Relaxed structures from a DFT study of a free-standing (010) film of 8 cation layers cut from monoclinic (P21/c) ZrO2; bare

They can include metastable forms, forms that only their symmetry keeps from distorting, and reference structures, such as a clean host or a free molecule. Many lattices were held, and may come from another functional. Learned potentials proposed many of the starting structures, and made any amorphous part.

A film (32 O and 16 Zr atoms), relaxed in r2SCAN+rVV10:
48
Lattice="5.1297 0 0 0.84 5.2242 0 0 0 34.1" pbc="T T F"
O 2.555 0.02 7.005
O 5.545 2.61 7.017
Zr 1.497 1.318 8.061
Zr 4.468 3.921 8.058
O 5.124 0.028 8.844
O 2.977 2.611 8.888
O 3.439 5.206 9.604
O 5.534 2.727 9.664
Zr 4.032 1.262 10.452
Zr 1.88 3.978 10.489
O 0.594 0.609 11.38
O 3.194 2.75 11.624
O 3.146 0.221 12.096
O 0.87 3.398 12.209
Zr 1.692 1.567 12.923
Zr 4.327 3.819 13.338
O 5.057 1.814 13.959
O 2.748 2.784 14.412
O 2.275 0.169 14.466
O 5.465 4.433 14.892
Zr 3.898 1.157 15.51
Zr 2.089 4.18 15.962
O 0.483 0.871 16.603
O 3.225 2.56 16.971
O 3.645 5.172 17.129
O 0.903 3.483 17.497
Zr 1.668 1.568 18.138
Zr 4.318 3.769 18.591
O 5.045 1.822 19.208
O 2.695 2.782 19.634
O 2.328 0.172 19.688
O 5.477 4.428 20.141
Zr 3.907 1.208 20.762
Zr 2.112 4.18 21.177
O 0.45 0.788 21.891
O 3.566 2.834 22.004
O 2.774 0.14 22.476
O 1.014 3.222 22.72
Zr 1.46 1.367 23.611
Zr 4.452 3.876 23.648
O 5.114 0.117 24.436
O 3.019 2.596 24.496
O 2.557 0.001 25.212
O 5.545 2.643 25.256
Zr 4.048 1.311 26.041
Zr 1.918 3.932 26.039
O 5.126 0 27.083
O 2.976 2.636 27.095
